Relaxed structures from a DFT study of Sn on Si's site at the Si core of the basal 90° Shockley partial in SiC (P63mc)

They can include metastable forms and reference structures, such as a clean host or a free molecule. Learned potentials proposed many of the starting structures, and made any amorphous part.

The defect in the dipole's cell (C448Si447Sn), relaxed in r2SCAN:
896
Lattice="19.5527 -20.1928 -1.5565 17.7566 20.1928 1.5522 0 0 12.3107" pbc="T T T"
Si 8.975 -2.385 -0.185
C 8.89 -5.502 -0.064
C 17.584 -17.965 -0.017
Si 19.374 -17.342 -0.011
C 19.457 -15.449 -0.012
Si 15.939 -14.795 -0.015
Si 21.245 -14.824 -0.012
C 15.97 -12.905 -0.014
C 21.284 -12.921 -0.013
Si 14.205 -12.275 -0.015
Si 19.513 -12.288 -0.013
Si 24.853 -12.311 -0.019
C 14.205 -10.401 -0.014
C 19.521 -10.396 -0.012
C 24.865 -10.4 -0.013
Si 12.429 -9.788 -0.016
Si 17.743 -9.765 -0.012
Si 23.083 -9.758 -0.011
Si 28.434 -9.765 -0.014
C 12.412 -7.915 -0.02
C 17.72 -7.872 -0.01
C 23.074 -7.849 -0.007
C 28.444 -7.837 -0.007
Si 8.884 -7.351 -0.036
Si 14.171 -7.281 -0.013
Si 19.489 -7.241 -0.008
Si 24.855 -7.206 -0.005
Si 30.237 -7.211 -0.014
C 14.13 -5.405 -0.009
C 19.435 -5.351 -0.006
C 24.824 -5.298 0.003
C 30.265 -5.295 -0.017
Si 10.645 -4.886 -0.02
Si 5.41 -4.811 -0.022
Si 15.874 -4.748 -0.005
Si 21.2 -4.706 -0.005
Si 32.087 -4.695 -0.01
Si 26.615 -4.647 0.048
C 10.654 -3.055 -0.009
C 5.493 -2.925 -0.02
C 15.773 -2.857 0.003
C 21.083 -2.811 -0.007
C 32.172 -2.79 -0.016
Si 13.988 -2.253 0.004
Si 3.793 -2.237 0.009
Si 19.262 -2.197 -0.002
Si 24.636 -2.119 0.027
Si 30.384 -2.118 -0.023
C 13.783 -0.366 0.028
C 19.047 -0.312 0
C 24.192 -0.26 -0.015
C 36.017 -0.304 -0.01
C 26.552 -2.738 0.125
C 4.059 -0.345 0.069
Si 5.935 0.244 0.121
Si 11.99 0.229 0.071
Si 27.137 0.524 0.428
Si 9.406 0.205 1.201
C 8.074 -3.027 1.362
Si 25.046 0.54 1.434
C 8.968 2.095 1.413
C 20.236 -17.98 1.53
C 22.122 -15.466 1.528
C 16.807 -15.432 1.524
Si 23.921 -14.851 1.521
Si 18.586 -14.808 1.525
C 13.325 -12.882 1.525
C 18.623 -12.912 1.525
C 23.954 -12.94 1.522
Si 16.857 -12.281 1.524
Si 22.179 -12.296 1.525
C 11.549 -10.408 1.523
C 16.86 -10.398 1.525
C 22.191 -10.396 1.528
C 27.54 -10.412 1.524
Si 9.773 -9.803 1.521
Si 15.084 -9.776 1.525
Si 20.408 -9.763 1.528
Si 25.761 -9.758 1.527
C 9.766 -7.939 1.509
C 15.063 -7.892 1.525
C 20.39 -7.863 1.531
C 25.762 -7.837 1.532
Si 11.53 -7.323 1.524
Si 16.824 -7.256 1.529
Si 22.166 -7.228 1.532
Si 27.552 -7.199 1.54
C 6.258 -5.454 1.514
C 11.509 -5.462 1.528
C 16.772 -5.371 1.533
C 22.115 -5.333 1.535
Si 8.031 -4.875 1.456
Si 13.242 -4.786 1.53
Si 18.526 -4.726 1.534
Si 23.888 -4.681 1.539
Si 29.388 -4.665 1.537
C 2.893 -2.871 1.54
C 13.168 -2.895 1.542
C 18.41 -2.832 1.537
C 23.764 -2.787 1.545
C 29.46 -2.767 1.537
Si 6.375 -2.357 1.525
Si 11.396 -2.31 1.526
Si 16.608 -2.216 1.544
Si 21.929 -2.175 1.54
Si 33.126 -2.177 1.527
C 1.351 -0.317 1.547
C 21.666 -0.293 1.543
C 33.378 -0.284 1.502
Si 19.877 0.329 1.547
Si 35.174 0.335 1.523
Si 29.933 0.39 1.523
C 3.356 2.194 1.549
C 19.716 2.222 1.545
Si 5.184 2.797 1.543
Si 10.752 2.757 1.516
Si 16.15 2.822 1.547
Si 21.459 2.869 1.543
Si 31.858 2.893 1.538
C 5.25 4.697 1.535
C 10.688 4.659 1.531
C 16.065 4.713 1.543
C 21.39 4.753 1.546
C 31.92 4.779 1.538
Si 7.057 5.307 1.508
Si 12.469 5.315 1.54
Si 17.835 5.356 1.543
Si 28.422 5.459 1.542
C 7.078 7.228 1.527
C 12.444 7.225 1.541
C 17.797 7.251 1.543
C 23.115 7.287 1.546
C 28.424 7.324 1.538
Si 10.655 7.852 1.539
Si 16.012 7.87 1.543
Si 21.339 7.89 1.544
Si 26.649 7.922 1.546
C 10.659 9.769 1.543
C 16.007 9.764 1.544
C 21.328 9.767 1.542
C 26.644 9.782 1.537
Si 14.23 10.4 1.545
Si 19.557 10.397 1.543
Si 24.867 10.387 1.538
C 14.254 12.307 1.548
C 19.573 12.288 1.544
C 24.866 12.253 1.534
Si 16.042 12.928 1.547
Si 21.348 12.9 1.541
C 16.1 14.822 1.549
C 21.391 14.782 1.542
Si 17.895 15.449 1.549
C 27.562 -5.285 1.556
Si 27.663 -2.11 1.616
C 11.155 -0.421 1.592
C 16.387 -0.33 1.561
Si 3.157 0.303 1.565
Si 14.567 0.285 1.584
C 14.379 2.178 1.551
C 30.082 2.285 1.55
C 24.897 2.395 1.556
Si 26.654 2.99 1.594
C 26.66 4.848 1.568
Si 23.14 5.408 1.55
C 18.01 17.346 1.554
Si 16.262 17.993 1.55
C 28.165 -0.252 1.746
C 6.748 -0.522 1.757
C 8.279 -0.526 2.471
Si 8.81 -2.357 2.905
Si 8.883 -7.338 3.044
C 8.879 -5.478 3.019
Si 10.619 -4.83 3.049
Si 24.672 -2.122 3.05
C 24.373 -0.24 3.013
C 30.827 -0.25 3.01
Si 32.573 0.359 3.048
Si 7.943 2.719 2.971
C 7.955 4.641 3.026
C 17.58 -17.964 3.061
Si 19.371 -17.341 3.066
C 19.454 -15.448 3.064
Si 15.95 -14.781 3.063
Si 21.243 -14.823 3.065
C 15.977 -12.897 3.065
C 21.283 -12.921 3.064
Si 14.208 -12.276 3.065
Si 19.511 -12.288 3.065
Si 24.855 -12.313 3.059
C 14.207 -10.403 3.064
C 19.52 -10.396 3.067
C 24.867 -10.402 3.065
Si 12.432 -9.793 3.061
Si 17.741 -9.767 3.066
Si 23.084 -9.758 3.067
Si 28.434 -9.765 3.067
C 12.418 -7.924 3.058
C 17.719 -7.874 3.068
C 23.076 -7.847 3.07
C 28.445 -7.839 3.078
Si 14.173 -7.282 3.062
Si 19.488 -7.242 3.07
Si 24.859 -7.204 3.071
Si 30.237 -7.211 3.078
C 14.133 -5.405 3.064
C 19.433 -5.353 3.073
C 24.831 -5.294 3.073
C 30.267 -5.293 3.088
Si 5.411 -4.817 3.064
Si 15.874 -4.746 3.072
Si 21.197 -4.709 3.074
Si 32.092 -4.7 3.075
Si 26.621 -4.629 3.079
C 5.499 -2.939 3.072
C 10.576 -2.936 3.056
C 15.769 -2.853 3.08
C 21.074 -2.817 3.077
C 32.189 -2.804 3.078
C 26.567 -2.696 3.081
Si 3.789 -2.247 3.079
Si 13.979 -2.247 3.087
Si 19.258 -2.199 3.079
Si 30.418 -2.114 3.071
C 13.697 -0.365 3.141
C 3.976 -0.349 3.108
C 19.035 -0.315 3.08
C 36.016 -0.303 3.071
Si 5.769 0.241 3.145
Si 0.513 0.321 3.09
Si 17.239 0.312 3.09
Si 22.531 0.36 3.057
C 6.07 2.131 3.066
C 11.661 2.12 3.087
C 17.065 2.205 3.084
C 22.344 2.249 3.084
C 32.713 2.255 3.071
C 27.525 2.375 3.138
Si 2.491 2.831 3.091
Si 13.451 2.782 3.091
Si 18.819 2.845 3.082
Si 24.058 2.937 3.102
Si 34.488 2.871 3.072
Si 29.275 2.999 3.085
C 13.376 4.681 3.081
C 18.737 4.732 3.082
C 24.024 4.808 3.1
C 29.298 4.851 3.077
Si 9.759 5.278 3.065
Si 15.156 5.335 3.083
Si 20.496 5.376 3.083
Si 25.778 5.45 3.1
Si 31.069 5.436 3.077
C 9.758 7.206 3.076
C 15.122 7.238 3.083
C 20.46 7.265 3.082
C 25.767 7.316 3.086
Si 7.978 7.861 3.07
Si 13.333 7.859 3.082
Si 18.681 7.879 3.082
Si 23.991 7.908 3.083
Si 29.309 7.921 3.078
C 13.333 9.765 3.084
C 18.672 9.766 3.082
C 23.982 9.774 3.078
Si 11.554 10.416 3.083
Si 16.899 10.399 3.083
Si 22.21 10.393 3.08
C 11.571 12.34 3.087
C 16.92 12.297 3.084
C 22.217 12.272 3.079
Si 13.369 12.948 3.085
Si 18.701 12.918 3.084
Si 23.991 12.87 3.072
C 13.416 14.848 3.087
C 18.757 14.808 3.086
Si 20.542 15.428 3.083
Si 15.227 15.465 3.087
C 15.336 17.363 3.088
Si 18.917 17.979 3.093
Si 11.819 0.22 3.188
Si 27.876 0.561 3.441
Si 8.341 0.214 4.293
C 8.059 -3.006 4.495
Si 29.98 0.538 4.469
C 8.796 2.082 4.503
C 20.235 -17.978 4.604
Si 22.04 -17.359 4.609
C 22.121 -15.464 4.602
C 16.807 -15.434 4.602
Si 18.586 -14.809 4.604
Si 23.92 -14.85 4.596
C 13.322 -12.887 4.604
C 18.624 -12.913 4.604
C 23.954 -12.939 4.597
Si 16.857 -12.28 4.604
Si 22.179 -12.296 4.602
C 11.55 -10.406 4.6
C 16.86 -10.397 4.605
C 22.191 -10.395 4.605
C 27.539 -10.413 4.601
Si 9.773 -9.805 4.596
Si 15.085 -9.773 4.603
Si 20.409 -9.761 4.606
Si 25.761 -9.757 4.604
C 9.766 -7.942 4.582
C 15.062 -7.889 4.603
C 20.392 -7.861 4.608
C 25.762 -7.833 4.61
Si 11.529 -7.321 4.588
Si 16.823 -7.255 4.607
Si 22.169 -7.224 4.609
Si 27.547 -7.185 4.614
C 6.259 -5.46 4.596
C 11.508 -5.457 4.582
C 16.771 -5.371 4.61
C 22.124 -5.327 4.612
C 27.537 -5.252 4.626
Si 8.022 -4.867 4.555
Si 13.248 -4.797 4.604
Si 18.525 -4.726 4.613
Si 23.901 -4.672 4.611
Si 29.341 -4.608 4.612
C 2.896 -2.865 4.62
C 13.182 -2.917 4.614
C 18.408 -2.834 4.618
C 23.804 -2.769 4.605
C 29.34 -2.63 4.606
Si 11.415 -2.363 4.626
Si 6.379 -2.298 4.608
Si 16.609 -2.216 4.62
Si 21.944 -2.173 4.609
Si 33.139 -2.177 4.606
C 1.367 -0.317 4.639
C 16.4 -0.331 4.628
C 21.682 -0.293 4.59
C 33.383 -0.284 4.594
Si 14.592 0.287 4.643
Si 19.883 0.328 4.608
Si 35.174 0.336 4.61
Si 25.096 0.389 4.594
C 3.371 2.189 4.633
C 14.395 2.18 4.625
C 19.713 2.221 4.62
C 24.949 2.289 4.629
C 30.142 2.391 4.613
Si 10.683 2.684 4.599
Si 5.204 2.782 4.627
Si 16.158 2.825 4.623
Si 21.455 2.867 4.62
Si 31.894 2.937 4.612
C 10.655 4.619 4.611
C 5.257 4.687 4.615
C 16.07 4.714 4.621
C 21.388 4.753 4.622
C 26.657 4.841 4.639
C 31.941 4.809 4.614
Si 7.064 5.293 4.588
Si 12.452 5.295 4.617
Si 17.838 5.357 4.621
Si 23.134 5.422 4.626
Si 28.423 5.451 4.624
C 7.08 7.221 4.605
C 12.436 7.214 4.619
C 17.798 7.252 4.621
C 23.111 7.295 4.622
C 28.424 7.319 4.619
Si 10.653 7.852 4.615
Si 16.013 7.87 4.621
Si 21.336 7.893 4.621
Si 26.649 7.921 4.62
C 10.659 9.769 4.62
C 16.008 9.765 4.621
C 21.326 9.77 4.619
C 26.644 9.78 4.612
Si 14.231 10.403 4.622
Si 19.556 10.398 4.621
Si 24.868 10.388 4.615
C 14.254 12.309 4.624
C 19.572 12.287 4.622
C 24.867 12.258 4.611
Si 16.043 12.929 4.623
Si 21.347 12.899 4.619
C 16.1 14.823 4.625
C 21.39 14.78 4.62
Si 17.896 15.45 4.625
C 18.011 17.348 4.631
Si 16.262 17.993 4.628
Si 27.372 -2.065 4.668
C 6.596 -0.402 4.687
Si 3.185 0.298 4.665
Si 26.661 2.981 4.661
C 11.024 -0.534 4.836
C 26.864 -0.232 4.76
C 9.483 -0.554 5.513
Si 8.975 -2.385 5.97
C 17.584 -17.965 6.137
Si 19.374 -17.342 6.143
C 19.457 -15.449 6.143
Si 15.941 -14.795 6.14
Si 21.245 -14.824 6.143
C 15.971 -12.904 6.141
C 21.284 -12.921 6.142
Si 14.208 -12.271 6.14
Si 19.513 -12.288 6.143
Si 24.853 -12.311 6.136
C 14.205 -10.398 6.14
C 19.521 -10.396 6.144
C 24.865 -10.4 6.143
Si 12.429 -9.787 6.139
Si 17.743 -9.765 6.144
Si 23.084 -9.757 6.144
Si 28.434 -9.764 6.141
C 12.412 -7.914 6.135
C 17.72 -7.872 6.145
C 23.075 -7.847 6.148
C 28.444 -7.835 6.149
Si 8.883 -7.351 6.119
Si 14.171 -7.281 6.143
Si 19.489 -7.241 6.147
Si 24.857 -7.202 6.149
Si 30.238 -7.211 6.139
C 8.89 -5.502 6.091
C 14.13 -5.405 6.147
C 30.267 -5.296 6.134
Si 10.645 -4.886 6.136
Si 5.41 -4.811 6.133
Si 32.088 -4.694 6.143
C 10.654 -3.055 6.146
C 5.493 -2.925 6.136
C 32.176 -2.79 6.135
Si 30.391 -2.113 6.123
C 24.231 -0.26 6.111
C 36.021 -0.304 6.145
C 30.7 -0.222 6.05
Si 22.485 0.351 6.136
Si 32.527 0.369 6.109
C 11.688 2.121 6.143
C 32.706 2.257 6.148
Si 7.954 2.723 6.09
C 7.958 4.644 6.126
Si 9.759 5.282 6.145
Si 7.978 7.861 6.148
C 19.436 -5.351 6.15
C 24.828 -5.292 6.155
Si 15.874 -4.748 6.15
Si 21.2 -4.707 6.15
Si 26.617 -4.63 6.182
C 15.772 -2.857 6.159
C 21.083 -2.811 6.151
C 26.559 -2.704 6.233
Si 13.988 -2.253 6.16
Si 3.793 -2.237 6.165
Si 19.263 -2.198 6.154
Si 24.639 -2.118 6.171
C 13.782 -0.366 6.184
C 4.059 -0.345 6.225
C 19.049 -0.312 6.159
Si 11.99 0.229 6.227
Si 0.507 0.323 6.165
Si 17.236 0.311 6.17
C 6.101 2.141 6.183
C 17.064 2.204 6.165
C 22.341 2.248 6.153
C 27.506 2.368 6.21
Si 13.463 2.794 6.154
Si 18.82 2.842 6.162
Si 24.059 2.938 6.152
Si 34.487 2.869 6.153
Si 29.264 2.952 6.164
C 13.381 4.688 6.157
C 18.738 4.73 6.161
C 24.023 4.809 6.155
C 29.291 4.825 6.162
Si 15.159 5.338 6.158
Si 20.497 5.375 6.161
Si 31.063 5.427 6.155
Si 25.775 5.461 6.167
C 9.759 7.209 6.153
C 15.123 7.24 6.159
C 20.461 7.264 6.161
C 25.765 7.324 6.159
Si 13.334 7.858 6.157
Si 18.682 7.879 6.16
Si 23.99 7.91 6.16
Si 29.31 7.925 6.155
C 13.335 9.763 6.159
C 18.672 9.766 6.16
C 23.982 9.776 6.156
Si 11.557 10.411 6.16
Si 16.899 10.399 6.161
Si 22.21 10.393 6.158
C 11.578 12.327 6.164
C 16.92 12.297 6.162
C 22.217 12.272 6.157
Si 13.372 12.945 6.165
Si 18.701 12.919 6.161
Si 23.991 12.868 6.152
C 13.423 14.844 6.167
C 18.757 14.809 6.163
Si 20.542 15.431 6.162
Si 15.23 15.464 6.165
C 15.344 17.362 6.167
Si 18.919 17.98 6.173
Si 5.935 0.244 6.277
Si 27.16 0.547 6.46
Si 9.406 0.205 7.357
C 8.073 -3.027 7.517
Si 8.031 -4.875 7.612
C 33.376 -0.283 7.648
Si 29.964 0.384 7.623
Si 25.086 0.542 7.562
C 8.968 2.095 7.568
C 20.235 -17.98 7.686
C 22.121 -15.466 7.683
C 16.808 -15.432 7.679
Si 23.921 -14.851 7.677
Si 18.586 -14.808 7.68
C 13.33 -12.873 7.68
C 18.624 -12.912 7.681
C 23.954 -12.94 7.677
Si 16.857 -12.28 7.68
Si 22.179 -12.296 7.681
C 11.549 -10.406 7.679
C 16.86 -10.397 7.681
C 22.191 -10.395 7.683
C 27.54 -10.411 7.679
Si 9.772 -9.804 7.677
Si 15.085 -9.775 7.681
Si 20.409 -9.762 7.684
Si 25.761 -9.756 7.682
C 9.765 -7.94 7.665
C 15.063 -7.892 7.68
C 20.391 -7.862 7.686
C 25.763 -7.834 7.687
Si 11.53 -7.323 7.68
Si 16.824 -7.256 7.684
Si 22.167 -7.226 7.687
Si 27.551 -7.192 7.692
C 6.258 -5.454 7.67
C 11.509 -5.462 7.684
C 16.772 -5.371 7.688
C 22.119 -5.331 7.69
C 27.56 -5.272 7.702
Si 13.242 -4.786 7.685
Si 18.526 -4.726 7.69
Si 23.893 -4.677 7.693
Si 29.395 -4.67 7.691
C 2.893 -2.87 7.696
C 13.167 -2.896 7.698
C 18.411 -2.833 7.694
C 23.776 -2.781 7.696
C 29.474 -2.781 7.687
Si 6.375 -2.357 7.681
Si 11.396 -2.31 7.681
Si 16.608 -2.216 7.699
Si 21.937 -2.174 7.693
Si 33.125 -2.176 7.68
Si 27.676 -2.126 7.713
C 11.155 -0.421 7.748
C 1.35 -0.317 7.704
C 16.388 -0.331 7.716
C 21.689 -0.292 7.692
C 28.225 -0.316 7.655
Si 3.156 0.303 7.721
Si 14.567 0.285 7.74
Si 19.889 0.329 7.7
Si 35.173 0.336 7.675
C 3.356 2.194 7.705
C 14.38 2.178 7.707
C 19.721 2.222 7.699
C 30.08 2.285 7.7
C 24.909 2.394 7.704
Si 5.184 2.797 7.699
Si 10.752 2.757 7.671
Si 16.151 2.822 7.703
Si 21.465 2.867 7.697
Si 31.86 2.893 7.691
Si 26.649 3.034 7.729
C 5.25 4.697 7.69
C 10.688 4.659 7.687
C 16.066 4.713 7.699
C 21.393 4.752 7.701
C 31.922 4.781 7.693
C 26.655 4.881 7.709
Si 7.057 5.307 7.664
Si 12.469 5.315 7.696
Si 17.836 5.356 7.699
Si 23.144 5.407 7.705
Si 28.425 5.47 7.695
C 7.078 7.228 7.683
C 12.444 7.226 7.697
C 17.797 7.251 7.699
C 23.117 7.286 7.7
C 28.426 7.332 7.693
Si 10.655 7.852 7.694
Si 16.012 7.87 7.699
Si 21.34 7.89 7.699
Si 26.649 7.922 7.698
C 10.659 9.77 7.698
C 16.007 9.764 7.7
C 21.328 9.767 7.697
C 26.643 9.782 7.691
Si 14.23 10.4 7.7
Si 19.558 10.397 7.698
Si 24.867 10.387 7.694
C 14.254 12.307 7.703
C 19.573 12.288 7.699
C 24.866 12.254 7.689
Si 16.042 12.928 7.702
Si 21.348 12.9 7.697
C 16.1 14.822 7.704
C 21.391 14.782 7.697
Si 17.896 15.449 7.704
C 18.011 17.345 7.709
Si 16.263 17.993 7.705
C 6.747 -0.522 7.913
C 8.279 -0.526 8.627
Si 8.81 -2.357 9.06
Si 7.942 2.719 9.127
C 17.578 -17.964 9.217
Si 19.369 -17.341 9.222
C 19.454 -15.448 9.22
Si 15.952 -14.78 9.22
Si 21.242 -14.823 9.22
C 15.978 -12.895 9.221
C 21.282 -12.921 9.219
Si 14.21 -12.274 9.222
Si 19.511 -12.288 9.221
Si 24.855 -12.313 9.214
C 14.207 -10.402 9.221
C 19.52 -10.396 9.222
C 24.867 -10.401 9.22
Si 12.432 -9.792 9.218
Si 17.742 -9.766 9.222
Si 23.085 -9.757 9.222
Si 28.433 -9.763 9.221
C 12.418 -7.924 9.214
C 17.72 -7.874 9.223
C 23.077 -7.845 9.225
C 28.443 -7.835 9.231
Si 8.883 -7.338 9.199
Si 14.173 -7.282 9.218
Si 19.489 -7.241 9.225
Si 24.86 -7.201 9.226
Si 30.237 -7.212 9.234
C 8.879 -5.478 9.174
C 14.133 -5.406 9.22
C 19.435 -5.352 9.228
C 24.834 -5.289 9.228
C 30.267 -5.298 9.245
Si 5.411 -4.817 9.219
Si 10.619 -4.83 9.204
Si 15.874 -4.746 9.227
Si 21.199 -4.708 9.229
Si 32.092 -4.702 9.231
Si 26.626 -4.623 9.231
C 5.499 -2.939 9.227
C 10.576 -2.936 9.212
C 15.769 -2.853 9.235
C 21.079 -2.815 9.231
C 32.188 -2.806 9.234
C 26.582 -2.682 9.226
Si 3.788 -2.247 9.235
Si 13.979 -2.247 9.242
Si 19.262 -2.199 9.233
Si 24.685 -2.117 9.204
Si 30.416 -2.121 9.225
C 19.041 -0.315 9.231
C 30.826 -0.251 9.152
C 36.009 -0.303 9.227
C 24.408 -0.234 9.167
Si 0.51 0.321 9.246
Si 17.243 0.312 9.243
Si 22.548 0.362 9.21
Si 32.573 0.358 9.195
C 6.07 2.131 9.222
C 11.661 2.12 9.242
C 17.067 2.205 9.239
C 22.35 2.249 9.238
C 32.713 2.255 9.224
Si 2.49 2.831 9.246
Si 13.451 2.782 9.246
Si 18.821 2.845 9.236
Si 34.488 2.871 9.227
Si 29.285 3.029 9.235
C 7.955 4.641 9.181
C 13.376 4.681 9.237
C 18.738 4.731 9.237
C 29.311 4.875 9.231
Si 9.759 5.278 9.221
Si 15.156 5.335 9.239
Si 20.498 5.376 9.238
Si 31.077 5.448 9.232
C 9.758 7.207 9.231
C 15.122 7.238 9.238
C 20.462 7.264 9.237
C 25.767 7.321 9.243
Si 7.978 7.861 9.226
Si 13.333 7.859 9.238
Si 18.682 7.879 9.237
Si 23.991 7.909 9.239
Si 29.311 7.924 9.234
C 13.333 9.765 9.239
C 18.672 9.766 9.237
C 23.982 9.775 9.234
Si 11.554 10.416 9.238
Si 16.899 10.399 9.238
Si 22.21 10.393 9.235
C 11.571 12.34 9.242
C 16.92 12.297 9.24
C 22.217 12.273 9.235
Si 13.369 12.948 9.24
Si 18.701 12.918 9.239
Si 23.991 12.871 9.228
C 13.416 14.848 9.242
C 18.756 14.808 9.241
Si 20.542 15.428 9.239
Si 15.227 15.465 9.242
C 15.335 17.363 9.243
Si 18.916 17.979 9.249
C 13.697 -0.365 9.296
C 3.976 -0.349 9.264
Si 5.769 0.241 9.3
Si 11.819 0.22 9.343
C 27.51 2.539 9.278
Si 24.067 2.931 9.257
C 24.029 4.804 9.255
Si 25.778 5.457 9.257
Sn 27.837 0.494 9.576
Si 8.341 0.214 10.448
C 9.766 -7.942 10.738
Si 11.529 -7.321 10.744
C 11.508 -5.457 10.737
Si 8.022 -4.867 10.71
C 8.059 -3.006 10.651
C 21.685 -0.291 10.742
Si 30.054 0.534 10.665
C 8.796 2.082 10.658
Si 7.064 5.294 10.743
C 20.234 -17.978 10.76
Si 22.04 -17.359 10.764
C 22.12 -15.464 10.758
C 16.806 -15.434 10.759
Si 18.585 -14.809 10.76
Si 23.92 -14.85 10.752
C 13.321 -12.889 10.759
C 18.624 -12.913 10.76
C 23.954 -12.939 10.752
Si 16.857 -12.28 10.761
Si 22.179 -12.296 10.757
C 11.55 -10.408 10.757
C 16.86 -10.397 10.761
C 22.191 -10.395 10.76
C 27.539 -10.412 10.756
Si 9.773 -9.805 10.752
Si 15.085 -9.773 10.759
Si 20.409 -9.761 10.761
Si 25.761 -9.757 10.76
C 15.062 -7.889 10.759
C 20.393 -7.86 10.763
C 25.761 -7.833 10.765
Si 16.824 -7.255 10.762
Si 22.17 -7.223 10.765
Si 27.545 -7.184 10.77
C 6.259 -5.461 10.751
C 16.771 -5.37 10.765
C 22.126 -5.325 10.767
C 27.535 -5.25 10.786
Si 13.248 -4.797 10.759
Si 18.525 -4.726 10.767
Si 23.905 -4.67 10.767
Si 29.342 -4.613 10.77
C 2.895 -2.865 10.775
C 13.182 -2.917 10.769
C 18.409 -2.833 10.771
C 23.812 -2.764 10.761
C 29.337 -2.637 10.77
Si 11.415 -2.363 10.782
Si 6.379 -2.298 10.763
Si 16.61 -2.216 10.774
Si 21.948 -2.171 10.764
Si 33.134 -2.178 10.763
C 6.596 -0.402 10.842
C 1.365 -0.317 10.794
C 16.401 -0.331 10.781
C 33.366 -0.284 10.756
Si 3.184 0.298 10.821
Si 14.592 0.287 10.797
Si 19.884 0.329 10.76
Si 35.166 0.337 10.768
Si 25.072 0.375 10.796
C 3.37 2.189 10.788
C 14.395 2.18 10.779
C 19.715 2.221 10.774
C 24.948 2.283 10.793
C 30.146 2.394 10.768
Si 10.683 2.684 10.755
Si 5.204 2.782 10.782
Si 16.158 2.825 10.777
Si 21.456 2.868 10.774
Si 31.897 2.941 10.767
Si 26.649 3.005 10.83
C 10.655 4.619 10.766
C 5.257 4.687 10.77
C 16.07 4.714 10.776
C 21.39 4.753 10.776
C 31.944 4.813 10.769
C 26.652 4.859 10.811
Si 12.452 5.295 10.772
Si 17.838 5.357 10.776
Si 23.137 5.42 10.781
Si 28.423 5.455 10.783
C 7.08 7.221 10.76
C 12.436 7.215 10.774
C 17.798 7.252 10.776
C 23.113 7.294 10.778
C 28.425 7.322 10.775
Si 10.653 7.853 10.771
Si 16.013 7.87 10.776
Si 21.338 7.893 10.776
Si 26.649 7.92 10.78
C 10.658 9.77 10.775
C 16.008 9.765 10.777
C 21.327 9.769 10.775
C 26.643 9.779 10.769
Si 14.231 10.403 10.777
Si 19.557 10.398 10.776
Si 24.868 10.388 10.771
C 14.253 12.309 10.779
C 19.572 12.287 10.777
C 24.867 12.258 10.766
Si 16.042 12.929 10.779
Si 21.347 12.899 10.775
C 16.099 14.824 10.78
C 21.39 14.78 10.776
Si 17.895 15.451 10.781
C 18.009 17.349 10.786
Si 16.259 17.994 10.783
Si 27.352 -2.116 10.869
C 11.024 -0.534 10.992
C 26.759 -0.349 11.123
C 9.483 -0.554 11.668
Si 7.954 2.723 12.246
C 30.683 -0.228 12.255
Si 0.505 0.323 12.32
Si 17.235 0.311 12.323
Si 22.461 0.354 12.303
Si 32.521 0.367 12.286
C 6.101 2.141 12.338
C 11.688 2.121 12.298
C 17.063 2.204 12.319
C 22.334 2.25 12.312
C 32.703 2.256 12.306
Si 13.463 2.794 12.309
Si 18.82 2.842 12.316
Si 24.054 2.938 12.313
Si 29.261 2.941 12.323
Si 34.485 2.868 12.31
C 7.958 4.645 12.281
C 13.381 4.688 12.312
C 18.737 4.73 12.316
C 24.022 4.808 12.314
C 29.289 4.817 12.317
Si 9.759 5.282 12.3
Si 15.159 5.338 12.313
Si 20.497 5.375 12.316
Si 31.061 5.424 12.31
Si 25.774 5.457 12.338
C 9.759 7.209 12.308
C 15.123 7.24 12.314
C 20.461 7.264 12.315
C 25.765 7.321 12.323
Si 7.978 7.861 12.303
Si 13.334 7.858 12.312
Si 18.682 7.879 12.315
Si 23.99 7.909 12.317
Si 29.31 7.923 12.312
C 13.335 9.763 12.314
C 18.672 9.766 12.315
C 23.982 9.775 12.311
Si 11.557 10.411 12.316
Si 16.899 10.399 12.316
Si 22.21 10.393 12.313
C 11.577 12.327 12.321
C 16.92 12.297 12.317
C 22.217 12.272 12.312
Si 13.372 12.945 12.32
Si 18.701 12.919 12.316
Si 23.991 12.868 12.307
C 13.422 14.844 12.323
C 18.756 14.809 12.319
Si 20.542 15.431 12.318
Si 15.229 15.464 12.321
C 15.34 17.362 12.323
Si 18.918 17.98 12.328
C 27.502 2.338 12.37
